Relaxed structures: Pnnm In4Se3(010) on Fm-3m GeTe(100)

1 cell of In4Se3(010) on 3 of GeTe(100), with [001] along [011]; the film is strained by +2.9% and +1.9% in the plane and −2.5% along its normal. The learned potential PET-MAD placed the film on the substrate, for up to three pairs of terminations. DFT then relaxed up to 6 Å on each side of the interface, with the rest of the substrate held and the rest of the film rigid, and the same atoms of each slab alone.

The interface (24 Ge, 24 In, 18 Se and 24 Te atoms), relaxed in r2SCAN+rVV10:
90
Lattice="4.2036 0 0 0 12.6107 0 0 0 61.44" pbc="T T F"
Te 0.001 4.084 6.643
Te 0.001 8.288 6.643
Te 0.001 12.491 6.643
Ge 2.103 2.268 6.815
Ge 2.103 6.472 6.815
Ge 2.103 10.676 6.815
Ge 4.2 0.091 9.478
Ge 4.2 4.295 9.478
Ge 4.2 8.499 9.478
Te 2.103 2.001 9.597
Te 2.103 6.205 9.597
Te 2.103 10.408 9.597
Te 0 0 12.62
Ge 2.102 2.102 12.62
Te 0 4.204 12.62
Ge 2.102 6.305 12.62
Te 0 8.407 12.62
Ge 2.102 10.509 12.62
Ge 0 0 15.592
Te 2.102 2.102 15.592
Ge 0 4.204 15.592
Te 2.102 6.305 15.592
Ge 0 8.407 15.592
Te 2.102 10.509 15.592
Te 0 0 18.565
Ge 2.102 2.102 18.565
Te 0 4.204 18.565
Ge 2.102 6.305 18.565
Te 0 8.407 18.565
Ge 2.102 10.509 18.565
Ge 0 0 21.537
Te 2.102 2.102 21.537
Ge 0 4.204 21.537
Te 2.102 6.305 21.537
Ge 0 8.407 21.537
Te 2.102 10.509 21.537
Te 0.001 4.175 24.501
Ge 2.098 2.005 24.618
Te 0.001 8.377 24.568
Te 0.001 12.588 24.551
Ge 2.098 6.166 24.671
Ge 2.098 10.401 24.701
Ge 4.199 8.215 27.303
Ge 4.2 12.393 27.325
Ge 4.201 4.09 27.37
Te 2.104 2.089 27.487
Te 2.103 6.258 27.505
Te 2.103 10.472 27.545
In 0.005 1.105 30.1
Se 0.004 4.003 30.194
In 2.107 4.126 31.79
Se 2.107 1.539 32.588
In 2.108 5.544 34.156
In 0.005 1.531 34.351
Se 2.108 10.395 34.454
Se 0.006 4.084 35.245
In 2.107 8.011 35.545
In 0.006 11.661 35.683
Se 0.005 7.864 37.236
Se 2.111 1.562 37.566
In 2.113 4.493 37.591
In 0.005 10.421 38.179
In 0.01 1.433 39.206
In 2.113 7.363 39.779
Se 2.106 10.301 39.818
Se 0.005 3.991 40.151
In 0.013 12.521 41.531
In 2.107 3.871 41.861
Se 0.009 7.653 42.151
Se 2.113 1.35 42.763
In 0.013 10.169 43.057
In 2.112 6.227 43.387
Se 2.115 10.292 44.766
In 0.011 1.056 45.128
Se 0.011 3.984 45.099
In 2.112 7.734 45.717
In 2.112 4.106 46.737
In 0.009 10.799 47.312
Se 0.01 7.859 47.353
Se 2.117 1.555 47.686
In 2.118 5.377 49.202
In 0.014 1.708 49.398
Se 2.113 10.501 49.663
Se 0.017 4.136 50.432
In 2.115 7.916 50.41
In 0.013 11.884 50.864
Se 0.011 7.915 52.202
In 0.007 10.454 53.252
In 2.111 7.325 54.461
Se 2.11 10.192 54.833

The strained slab of Pnnm In4Se3(010) alone (24 In and 18 Se atoms), relaxed in r2SCAN+rVV10:
42
Lattice="4.2036 0 0 0 12.6107 0 0 0 38.4" pbc="T T F"
Se 0.01 3.883 6.836
In 0.01 1.033 7.186
In 2.112 4.122 8.415
Se 2.112 1.566 9.435
In 2.112 5.553 10.796
In 0.01 1.576 11.23
Se 2.113 10.399 11.208
Se 0.011 4.146 11.974
In 2.111 7.986 12.275
In 0.011 11.645 12.441
Se 0.009 7.846 13.98
Se 2.115 1.543 14.311
In 2.117 4.475 14.336
In 0.009 10.403 14.923
In 0.014 1.415 15.95
In 2.117 7.344 16.524
Se 2.111 10.283 16.562
Se 0.009 3.973 16.896
In 0.018 12.503 18.275
In 2.111 3.853 18.605
Se 0.013 7.635 18.895
Se 2.118 1.332 19.507
In 0.017 10.151 19.802
In 2.116 6.208 20.132
Se 2.119 10.273 21.511
Se 0.015 3.966 21.843
In 0.015 1.038 21.872
In 2.116 7.716 22.461
In 2.116 4.088 23.481
Se 0.014 7.841 24.098
In 0.013 10.78 24.057
Se 2.121 1.536 24.43
In 2.122 5.359 25.947
In 0.018 1.689 26.142
Se 2.117 10.483 26.408
Se 0.021 4.118 27.176
In 2.119 7.898 27.154
In 0.017 11.865 27.608
Se 0.015 7.897 28.946
In 0.011 10.435 29.997
In 2.115 7.306 31.206
Se 2.114 10.173 31.577
